Relaxed structures: amorphous Sb53As17Se30

A learned potential made each cell by melting and quenching, and DFT then relaxed it at 0 K.

A cell of the glass, with its volume free (17 As, 53 Sb and 30 Se atoms), relaxed in r2SCAN+rVV10:
100
Lattice="14.3825 0 0 0 14.3825 0 0 0 14.3825" pbc="T T T"
Sb 11.266 3.762 0.2
Se 2.559 7.021 0.297
Sb 3.417 11.267 0.324
Sb 9.331 7.101 0.353
As 11.602 1.174 0.451
As 8.576 3.304 0.469
Se 7.36 8.902 0.525
Sb 14.357 1.416 0.717
Se 11.505 8.433 0.716
As 2.89 1.188 0.814
As 5.859 12.673 0.899
Sb 3.084 3.855 0.964
Sb 8.563 0.851 1.517
Sb 0.316 6.761 1.725
Sb 13.825 12.074 1.704
Sb 5.639 0.777 1.865
Sb 5.846 6.291 1.931
Se 10.343 11.546 1.962
As 2.01 12.866 1.991
Se 5.262 3.797 2.589
Sb 7.106 11.15 2.771
Se 14.294 2.99 2.866
Sb 8.52 5.921 2.902
As 1.202 9.035 2.889
Sb 11.713 3.322 3.112
Sb 11.202 9.366 3.193
Se 4.721 10.195 3.24
Se 13.138 14.004 3.384
As 13.687 10.326 3.715
Sb 1.753 5.642 3.992
Se 11.939 5.772 4.031
Sb 10.167 13.22 4.008
As 8.008 8.24 4.179
Sb 2.559 11.83 4.401
Se 7.544 13.074 4.493
Se 2.779 1.586 4.59
Sb 4.518 14.044 4.893
Sb 5.418 7.977 4.999
As 1.938 8.134 5.08
Sb 4.299 3.811 5.397
Sb 0.23 13.492 5.437
Se 6.393 2.2 5.505
Sb 13.856 5.142 5.727
Se 10.81 11.241 5.689
Sb 8.352 4.979 6.17
Sb 9.481 7.648 6.322
Sb 13.908 7.982 6.309
Se 9.68 0.819 6.352
Sb 6.306 10.257 6.516
Sb 0.693 1.739 6.577
Sb 11.346 2.764 6.835
Se 5.989 5.796 6.834
Sb 13.285 11.584 7.15
Sb 3.626 10.891 7.475
Se 2.434 4.351 7.567
Sb 7.374 1.436 7.875
Sb 9.429 12.484 7.932
Sb 4.621 13.566 7.863
Sb 7.473 8.347 8.322
Se 13.021 1.742 8.46
Sb 3.134 7.488 8.499
Sb 9.096 3.648 8.617
Sb 2.082 0.292 8.762
As 0.501 8.119 8.828
Se 0.979 12.339 8.822
Se 11.819 12.793 8.927
Sb 11.382 6.376 8.975
As 11.732 9.055 9.007
As 9.442 10.038 9.138
Se 5.449 2.488 9.68
As 13.938 6.026 9.746
Se 3.667 9.699 9.81
Sb 3.189 3.702 9.938
Se 8.835 14.056 10.141
Se 3.666 6.205 10.713
Sb 7.61 4.666 10.93
Se 6.503 10.978 10.923
Sb 6.506 13.531 11.24
Sb 14.095 3.02 11.265
Se 11.505 3.329 11.311
As 8.15 7.922 11.324
Sb 12.041 9.197 11.646
Sb 10.135 6.061 11.676
Sb 8.965 10.406 11.765
Sb 13.873 11.417 11.86
Se 14.315 0.479 11.995
Sb 11.653 0.359 12.304
Sb 13.588 6.854 12.268
Sb 8.197 2.29 12.438
Sb 1.782 8.153 12.476
Se 3.254 12.678 12.468
Sb 3.148 0.877 12.606
Sb 5.972 7.987 12.857
As 4.632 4.024 13.172
Se 11.847 12.291 13.231
As 5.703 1.811 13.473
Se 0.182 3.719 13.821
As 6.468 5.516 13.787
Sb 8.038 13.198 13.796
Se 0.669 10.131 13.904

A cell of the glass, with its volume free (17 As, 53 Sb and 30 Se atoms), relaxed in r2SCAN+rVV10:
100
Lattice="14.3735 0 0 0 14.3735 0 0 0 14.3735" pbc="T T T"
Sb 5.234 7.899 0.137
Sb 10.02 8.854 0.21
As 4.534 13.188 0.173
Se 12.459 9.678 0.569
Sb 2.677 3.965 0.682
Se 7.465 6.634 0.827
Sb 6.682 10.229 1.058
Sb 1.318 0.455 1.849
As 14.066 3.594 1.791
Sb 10.468 3.896 1.757
Se 3.579 1.783 1.942
As 4.506 11.469 1.948
Se 12.316 0.01 2.127
Sb 1.348 7.472 2.162
Sb 12.618 5.797 2.303
Sb 14.189 11.223 2.521
Sb 9.82 11.362 2.532
Sb 8.075 13.684 2.455
As 3.96 8.038 2.572
Se 6.728 3.108 3.213
As 4.402 5.731 3.314
Sb 12.209 2.362 3.449
Se 6.937 9.048 3.446
Se 1.875 12.876 3.55
Sb 8.517 4.975 3.622
Se 10.735 8.293 3.652
As 1.997 5.429 3.842
Se 0.362 9.12 3.977
Sb 6.007 12.415 3.985
Sb 12.011 12.573 4.028
Se 9.331 0.531 4.333
As 9.014 9.758 4.548
Sb 4.645 0.373 4.866
Se 0.999 1.958 4.942
Se 12.812 5.332 4.858
Sb 7.473 2.034 5.521
Sb 5.795 6.611 5.483
Sb 3.299 9.761 5.522
Se 9.498 3.794 5.68
Sb 0.405 14 5.838
Sb 11.985 7.721 5.923
Sb 3.631 3.436 6.057
Sb 1.856 5.898 6.442
Se 8.179 12.354 6.708
Se 11.567 10.5 6.849
As 5.423 10.947 6.824
Se 5.838 4.52 7.041
As 3.83 7.599 7.011
Se 9.801 6.783 7.102
Se 1.499 10.692 7.137
As 4.618 13.334 7.173
Sb 10.5 13.558 7.186
Sb 0.11 3.072 7.372
Se 13.257 0.816 7.876
Se 9.049 1.231 8.012
Sb 8.934 9.028 8.059
Sb 2.137 13.833 8.196
Sb 2.668 2.313 8.544
Sb 14.286 7.79 8.678
Sb 11.101 2.78 8.808
Sb 12.543 10.147 9.224
As 5.343 10.415 9.222
As 5.98 14.125 9.156
Sb 7.717 12.055 9.262
Sb 6.489 7.979 9.416
Sb 2.157 9.691 9.528
Sb 10.561 12.865 10.016
Sb 5.861 2.921 10.136
Se 13.645 3.742 10.118
Se 9.417 4.364 10.125
Se 10.409 8.608 10.258
Se 0.735 11.647 10.402
Sb 12.716 6.142 10.466
As 4.233 13.536 10.797
As 11.06 0.982 10.953
As 8.32 2.403 11.022
Sb 2.302 4.888 10.971
Se 13.346 0.248 11.314
Sb 5.085 5.214 11.7
As 7.123 8.555 11.972
Sb 9.194 10.205 12.003
Sb 4.549 1.418 12.188
Se 3.475 9.823 12.445
Sb 13.643 10.368 12.472
Sb 5.361 11.715 12.472
Sb 1.519 2.686 12.716
Sb 8.121 6.11 12.708
Se 7.883 13.623 12.727
Se 2.046 6.708 12.887
Sb 13.845 6.721 13.111
As 8.419 3.048 13.366
Se 10.59 6.576 13.426
Sb 13.003 13.064 13.376
Sb 13.368 3.857 13.538
Sb 10.78 1.861 13.693
Sb 1.926 13.295 13.769
Se 5.131 4.144 14.092
Sb 6.655 1.132 14.167
Sb 1.62 10.436 14.209
Sb 10.07 13.454 14.244

A cell of the glass, with its volume free (17 As, 53 Sb and 30 Se atoms), relaxed in r2SCAN+rVV10:
100
Lattice="14.4269 0 0 0 14.4269 0 0 0 14.4269" pbc="T T T"
Se 2.648 2.379 0.03
Sb 2.306 5.391 0.058
Sb 12.021 13.624 0.285
Sb 0.464 13.912 0.545
Sb 12.488 7.529 0.712
As 11.093 1.453 1.275
Sb 13.205 3.094 1.265
Se 5.034 12.633 1.35
Sb 5.176 1.995 1.665
Sb 8.734 10.577 1.715
Sb 3.452 10.583 1.832
Sb 6.265 4.722 1.879
As 0.107 6.298 2.023
Se 5.409 8.659 2.13
As 0.717 1.53 2.266
Se 0.64 11.952 2.252
Sb 7.779 0.596 2.368
Sb 11.477 11.255 2.444
Sb 9.735 8.05 2.793
As 1.447 8.136 3.028
Sb 3.577 6.379 3.234
As 11.467 1.013 3.676
Sb 6.03 13.175 3.695
As 13.873 0.553 4.084
Se 2.496 3.989 4.086
Sb 13.693 4.684 4.066
As 7.833 11.249 4.165
As 10.631 13.172 4.174
Sb 1.793 13.256 4.314
Se 11.349 9.42 4.385
Se 3.52 10.948 4.417
Se 11.189 5.259 4.5
Sb 8.507 2.305 4.552
Se 7.986 7.39 4.582
Sb 6.102 9.257 4.574
Sb 6.459 4.231 5.439
Sb 0.363 8.528 5.444
Se 0.489 11.776 5.986
Sb 4.386 6.782 6.063
Sb 14.081 2.19 6.185
As 0.271 6.02 6.249
Sb 12.27 12.301 6.161
Sb 8.316 0.08 6.299
Sb 11.129 3.352 6.282
Se 2.307 0.801 6.614
Sb 2.556 4.593 6.636
Sb 2.841 9.138 6.855
Se 5.231 2.552 6.987
Sb 9.087 11.263 6.97
Sb 5.506 13.787 7.126
Se 8.044 4.999 7.38
Sb 9.375 8.393 7.685
Sb 12.747 0.195 7.833
Se 6.597 11.403 7.824
Sb 12.158 9.089 8.116
Sb 1.105 13.68 8.315
Se 8.978 1.394 8.485
Se 11.47 4.815 8.516
Sb 13.478 6.51 8.576
Sb 6.949 3.285 9.003
Se 1.935 8.166 9.197
Se 10.429 12.28 9.193
Se 4.596 5.159 9.285
Se 5.282 0.361 9.617
Se 3.808 11.112 9.612
Sb 13.819 2.713 9.677
Se 14.249 11.393 9.878
Sb 3.025 2.849 10.03
Sb 8.306 13.623 10.002
As 9.245 9.025 10.306
As 1.083 4.708 10.402
Sb 6.019 8.655 10.369
Se 1.029 0.856 10.616
As 11.646 8.596 10.714
Sb 3.657 7.002 10.815
As 8.103 7.011 11.139
Se 9.017 3.59 11.179
Sb 5.005 12.677 11.281
Sb 1.855 10.77 11.394
Sb 11.102 5.09 11.649
Sb 12.162 11.099 11.635
As 12.297 2.636 11.871
Sb 11.941 14.265 11.897
Sb 8.276 11.23 12.273
Sb 9.177 0.624 12.408
Sb 4.022 3.597 12.638
Se 2.814 12.982 12.581
As 0.284 4.976 12.723
Sb 14.256 8.127 12.876
Sb 5.953 9.666 13.089
As 14.321 2.645 13.286
Sb 6.102 1.71 13.364
Se 10.195 9.978 13.505
Se 13.928 10.66 13.579
As 6.165 5.588 13.747
Sb 7.918 7.648 13.781
Se 2.157 8.037 14.034
Se 8.275 13.173 14.038
Sb 8.036 3.759 14.093
Se 10.96 5.49 14.33

A cell of the glass, with its volume free (17 As, 53 Sb and 30 Se atoms), relaxed in r2SCAN+rVV10:
100
Lattice="14.4128 0 0 0 14.4128 0 0 0 14.4128" pbc="T T T"
Sb 6.303 0.091 0.16
As 11.441 10.713 0.161
Sb 2.55 12.943 0.203
Se 11.38 4.018 0.503
Sb 4.419 4.235 0.635
Sb 0.597 3.785 0.791
Sb 8.986 0.833 1.048
Sb 2.854 9.039 1.331
Sb 10.172 8.194 1.471
Sb 6.117 11.428 1.51
Sb 3.831 0.85 1.565
Se 12.786 7.727 1.626
Sb 13.669 10.71 1.643
Se 7.771 4.549 1.888
As 2.367 5.508 1.905
Se 13.581 13.389 1.873
Sb 5.182 7.359 1.958
Sb 9.629 12.479 2.637
As 1.157 2.144 2.873
Se 6.668 9.304 2.928
Se 11.616 1.656 3.059
Sb 9.555 5.797 3.216
Se 3.345 11.511 3.423
Sb 7.583 1.536 3.453
As 2.693 3.903 3.763
Sb 10.007 9.842 3.877
Se 12.539 10.434 4.048
Sb 12.059 13.497 3.985
Se 13.396 4.959 4.186
As 7.681 13.349 4.265
Sb 4.125 14.275 4.369
Se 1.232 8.38 4.486
Sb 13.61 2.381 4.734
Sb 1.154 11.067 4.674
Se 7.759 6.881 4.772
Sb 3.813 8.17 4.821
Sb 9.8 2.676 4.944
Sb 6.141 4.711 4.86
Se 1.667 14.208 5.274
Sb 1.344 5.344 5.612
Sb 5.546 11.283 5.551
Se 4.427 2.219 5.763
Sb 11.608 6.196 5.999
Se 4.277 6.017 6.32
Sb 9.382 12.813 6.265
Se 10.387 0.844 6.676
Se 7.707 10.105 6.657
Se 7.571 3.842 6.871
Sb 6.396 1.229 7.133
As 4.103 9.605 7.091
Se 1.058 3.304 7.196
As 11.646 3.898 7.349
As 5.091 13.141 7.4
Sb 1.75 10.751 7.472
Se 13.308 7.345 7.583
Sb 2.497 13.545 7.718
As 9.413 6.854 8.024
Se 10.923 10.356 8.131
As 8.188 13.263 8.603
Sb 13.776 4.41 8.917
Sb 12.641 12.133 8.929
Sb 2.773 7.291 9.027
Sb 9.757 4.481 9.208
Sb 7.718 10.67 9.187
Se 5.084 1.523 9.359
Sb 7.068 7.332 9.449
Sb 11.404 8.118 9.428
Sb 3.677 4.487 9.485
Sb 4.871 11.093 9.568
Se 13.179 1.972 9.756
Sb 10.504 13.945 9.796
Se 0.58 7.889 10.45
Sb 6.284 4.818 10.771
As 4.395 8.592 10.805
Sb 6.999 0.646 10.882
Sb 1.007 1.503 11.057
Se 11.259 5.513 11.161
As 8.756 8.29 11.297
Sb 1.698 4.311 11.637
Sb 13.577 11.661 11.671
Se 9.596 12.486 11.758
Se 10.222 2.034 11.96
Sb 2.1 9.446 11.957
Sb 5.636 12.691 12.005
Se 3.218 13.674 12.176
As 12.105 9.541 12.515
Sb 12.443 3.185 12.595
Sb 6.762 9.407 12.732
Sb 4.724 6.147 12.79
Se 6.138 2.124 12.928
Sb 9.46 6.419 13.11
Se 14.118 0.996 13.26
Sb 11.625 13.13 13.305
Sb 13.482 7.393 13.472
As 1.886 7.515 13.742
As 2.602 2.776 13.753
Sb 9.014 3.422 13.983
As 6.766 7.161 14.142
As 4.183 10.803 14.179
Se 8.164 10.932 14.352

A cell of the glass, with its volume free (17 As, 53 Sb and 30 Se atoms), relaxed in r2SCAN+rVV10:
100
Lattice="14.4668 0 0 0 14.4668 0 0 0 14.4668" pbc="T T T"
Se 5.984 9.72 0.081
As 2.045 3.696 0.232
Sb 11.297 8.101 0.225
Sb 10.241 10.784 0.349
Sb 11.914 14.098 0.411
Sb 12.531 4.038 0.522
Sb 14.108 10.786 0.749
Sb 1.387 6.132 1.044
Sb 2.381 10.126 0.996
Sb 3.659 12.683 1.127
As 0.175 2.458 1.223
As 8.941 7.331 1.225
Se 7.555 13.067 1.195
Se 4.917 1.56 1.785
Sb 4.151 4.032 1.906
Se 11.164 1.337 2.244
Sb 8.368 9.68 2.277
Sb 14.341 13.03 2.65
As 11.905 5.337 2.818
Sb 12.679 7.943 2.757
Sb 9.214 4.97 2.909
Se 2.293 13.9 2.954
Se 4.746 7.524 3.224
Sb 6.958 2.11 3.388
Se 11.405 11.559 3.475
Sb 8.057 13.869 3.642
Sb 13.39 1.207 3.759
Sb 5.288 10.627 3.883
Sb 10.466 9.169 4.239
Sb 2.392 8.14 4.311
Se 0.684 5.057 4.578
Se 5.766 13.098 4.636
Se 9.803 2.973 4.799
As 2.776 10.756 4.848
Se 8.905 6.618 4.851
Sb 12.75 3.916 4.981
Sb 13.429 11.815 5.107
Se 4.265 3.904 5.177
Se 1.516 1.476 5.638
Sb 5.208 1.511 5.648
Sb 5.687 7.103 5.688
As 12.511 14.208 5.935
Se 6.377 9.59 6.046
Se 9.314 12.316 6.285
Sb 8.151 4.244 6.394
Sb 2.008 3.923 6.512
Se 3.129 7.15 6.627
Se 12.642 8.019 6.652
As 12.05 5.719 6.933
Se 7.286 1.759 7.263
Sb 9.692 10.075 7.407
Sb 0.237 0.106 7.481
Sb 3.181 10.453 7.492
Se 11.388 2.286 7.705
Se 3.499 13.047 7.787
Se 0.58 10.615 8.015
Sb 7.161 13.179 8.134
As 13.932 5.017 8.335
Se 8.335 7.037 8.452
Sb 0.12 8.048 8.549
Sb 11.02 13.522 8.548
Sb 9.998 4.679 8.579
Se 5.036 4.819 8.597
Se 11.622 10.969 8.957
Sb 13.482 2.13 9.209
Se 7.752 10.828 9.243
Sb 4.907 2.308 9.286
As 4.887 13.325 9.763
Sb 9.025 2.038 10.077
As 8.815 13.824 10.123
Sb 6.896 5.793 10.177
Sb 12.195 8.072 10.237
As 12.646 5.346 10.398
Sb 5.275 10.744 10.435
Se 12.764 14.222 10.437
Se 2.868 2.262 11.06
Sb 2.512 6.072 11.13
Se 5.482 7.711 11.109
As 1.549 8.572 11.097
Sb 1.632 12.362 11.316
Sb 6.674 2.727 11.564
Sb 0.245 4.434 11.926
As 10.803 2.143 12.106
Se 9.482 5.878 12.158
Sb 9.184 9.802 12.286
As 6.002 0.284 12.424
Sb 13.769 8.881 12.533
Sb 13.549 11.814 12.51
Sb 3.098 10.172 12.59
Sb 6.871 11.426 12.81
As 9.967 0.012 13.037
As 3.896 1.546 13.143
Sb 14.001 1.172 13.397
Sb 7.541 7.647 13.391
Sb 2.09 14.046 13.582
Sb 9.52 3.902 13.718
Sb 3.605 6.885 13.654
As 13.84 6.073 13.796
Se 5.324 4.966 14.175
Sb 7.778 0.871 14.435

A cell of the glass, with its volume free (17 As, 53 Sb and 30 Se atoms), relaxed in r2SCAN+rVV10:
100
Lattice="14.3404 0 0 0 14.3404 0 0 0 14.3404" pbc="T T T"
Sb 11.461 14.06 0.047
Sb 7.215 8.719 0.136
Se 10.621 3.124 0.524
Sb 11.818 9.819 0.641
Sb 5.956 11.295 0.617
Sb 0.005 8.229 0.724
Se 3.497 13.437 0.694
Se 13.06 5.91 0.929
Sb 4.409 8.86 0.917
Sb 8.999 12.712 0.923
Se 4.587 5.586 1.11
Sb 4.638 2.943 1.382
Sb 0.965 13.778 1.361
Sb 8.745 4.468 1.719
Sb 10.402 7.107 1.913
As 2.317 6.018 1.962
Sb 8.139 0.855 2.196
Se 12.265 0.263 2.635
Sb 12.345 2.902 2.619
As 8.447 8.89 2.565
Se 0.598 11.509 2.653
Sb 2.222 3.417 2.87
Sb 10.047 11.06 3.113
Se 5.919 0.104 3.256
As 2.134 0.343 3.614
Sb 4.711 8.82 3.777
Se 13.564 8.371 3.878
Sb 2.839 12.096 3.855
Sb 7.018 7.003 4.006
As 2.976 6.834 4.198
Se 10.36 3.325 4.251
Sb 6.196 12.004 4.281
Sb 11.754 6.608 4.54
Sb 9.672 0.641 4.671
Se 14.132 3.093 5.034
Sb 14.221 0.296 5.098
Se 8.659 12.265 5.135
Sb 3.093 4.128 5.538
Se 5.745 4.659 5.476
Sb 10.329 8.803 5.73
Sb 1.142 8.133 5.764
Sb 3.866 1.246 5.9
Se 13.652 11.651 6.068
Se 7.739 1.571 6.196
As 2.872 11.145 6.351
As 8.045 7.623 6.452
As 6.495 9.58 6.459
Sb 4.997 12.676 6.969
Se 1.588 0.713 7.093
Se 0.542 5.916 7.076
Se 12.034 0.875 7.206
Sb 10.534 4.584 7.183
Sb 13.118 3.295 7.436
Sb 4.417 8.071 7.36
Sb 11.523 11.867 7.555
Sb 5.95 5.666 7.933
Sb 1.113 12.16 8.11
Sb 9.347 2.013 8.213
Sb 11.631 9.016 8.317
Se 4.799 1.856 8.358
As 6.617 10.925 8.518
Sb 3.571 4.359 8.955
Sb 8.703 13.57 8.981
Se 1.045 9.644 9.072
Se 11.194 5.831 9.4
Sb 8.976 9.39 9.491
Sb 13.488 0.445 9.57
Se 3.502 12.851 9.659
Sb 0.126 6.378 9.777
As 7.461 2.933 9.938
Sb 4.7 9.49 9.888
Se 12.482 12.398 9.931
Sb 2.806 0.994 10.013
Se 2.744 6.835 10.069
As 6.801 0.562 10.495
Sb 8.737 6.696 10.542
Se 11.607 1.977 10.641
As 0.799 3.877 10.809
Sb 5.104 4.05 11.397
Se 6.185 7.961 11.396
Sb 0.067 10.088 11.46
Sb 9.975 13.411 11.564
As 4.351 1.574 12.137
Sb 8.926 10.715 12.07
Se 0.282 0.389 12.17
Sb 9.023 3.014 12.171
As 0.021 7.532 12.421
As 11.168 9.312 12.429
Se 5.558 11.903 12.436
Sb 13.319 2.718 12.468
Sb 3.591 6.251 12.58
Sb 3.01 12.507 12.608
As 7.96 0.561 12.698
Sb 12.248 5.824 12.738
As 9.953 7.246 12.971
Se 2.179 10.01 13.021
As 1.48 4.64 13.072
Se 7.456 4.571 13.691
Sb 2.47 2.26 13.903
Se 13.017 12.018 14.037
